Relaxed structures from a DFT study of the (101)[010] symmetric tilt grain boundary in C11b WSi2

They can include metastable forms and reference structures, such as a clean host or a free molecule. Learned potentials proposed many of the starting structures, and made any amorphous part.

One form of the boundary (WSi2), relaxed in r2SCAN:
{"group": "Cmcm", "cell": {"a": 3.212, "b": 8.439, "c": 23.896}, "sites": [["Si", "8f", 0, 0.1414, 0.6682], ["Si", "8f", 0, 0.2863, 0.5415], ["Si", "8f", 0, 0.4289, 0.7029], ["Si", "8f", 0, 0.4308, 0.0828], ["W", "4a", 0, 0, 0], ["W", "4c", 0, 0.288, 0.25], ["W", "8f", 0, 0.1452, 0.1243]]}

The cleaved cell (16 Si and 8 W atoms, net moment 0.6 μB), relaxed in r2SCAN:
24
Lattice="3.2116 0 0 -1.6058 4.2194 0 0 0 36.896" pbc="T T F"
Si 2.406 1.492 7.007
W -0.806 3.944 8.174
Si 2.406 1.537 9.263
Si 0.8 3.316 10.044
W 0.8 0.891 11.142
Si -0.806 2.697 12.101
Si 2.406 0.296 13.101
W 0.8 2.096 14.091
Si -0.806 3.901 15.079
Si 2.406 1.509 16.066
W 0.8 3.316 17.056
Si 0.8 0.902 18.106
Si -0.806 2.696 18.941
W 2.406 0.307 20.057
Si -0.806 2.692 21.194
Si 0.8 0.906 22.025
W 0.8 3.326 23.056
Si 2.406 1.517 24.066
Si -0.806 3.92 25.061
W 0.8 2.116 26.004
Si 2.406 0.312 27.047
Si -0.806 2.721 28.061
W 0.8 0.946 28.922
Si 0.8 3.396 29.889
